Relaxed crystal structures

Pd5S2 (C2/c), relaxed in r2SCAN+rVV10:
{"group": "C2/c", "cell": {"a": 13.437, "b": 5.79, "c": 5.451, "beta": 97.95}, "sites": [["Pd", "4e", 0, 0.1361, 0.25], ["Pd", "8f", 0.0991, 0.4427, 0.932], ["Pd", "8f", 0.2199, 0.1358, 0.2626], ["S", "8f", 0.1179, 0.182, 0.6179]]}

Pd2S3 (Cmcm), relaxed in r2SCAN+rVV10:
{"group": "Cmcm", "cell": {"a": 5.87, "b": 11.966, "c": 5.685}, "sites": [["Pd", "8d", 0.25, 0.25, 0], ["S", "4c", 0, 0.3565, 0.25], ["S", "8g", 0.1769, 0.0996, 0.25]]}

Pd13S2 (P-1), relaxed in r2SCAN+rVV10:
{"group": "P-1", "cell": {"a": 4.951, "b": 6.569, "c": 7.69, "alpha": 66.37, "beta": 88.12, "gamma": 82.46}, "sites": [["Pd", "1a", 0, 0, 0], ["Pd", "2i", 0.0449, 0.5291, 0.3037], ["Pd", "2i", 0.2106, 0.0485, 0.6104], ["Pd", "2i", 0.2378, 0.6088, 0.9322], ["Pd", "2i", 0.2855, 0.1861, 0.2132], ["Pd", "2i", 0.4226, 0.6591, 0.5753], ["Pd", "2i", 0.4552, 0.2305, 0.8596], ["S", "2i", 0.1925, 0.8342, 0.3059]]}

Pd3S2 (R32), relaxed in r2SCAN+rVV10:
{"group": "R32", "cell": {"a": 6.143, "c": 7.767}, "sites": [["Pd", "9d", 0.7425, 0, 0], ["S", "6c", 0, 0, 0.2431]]}
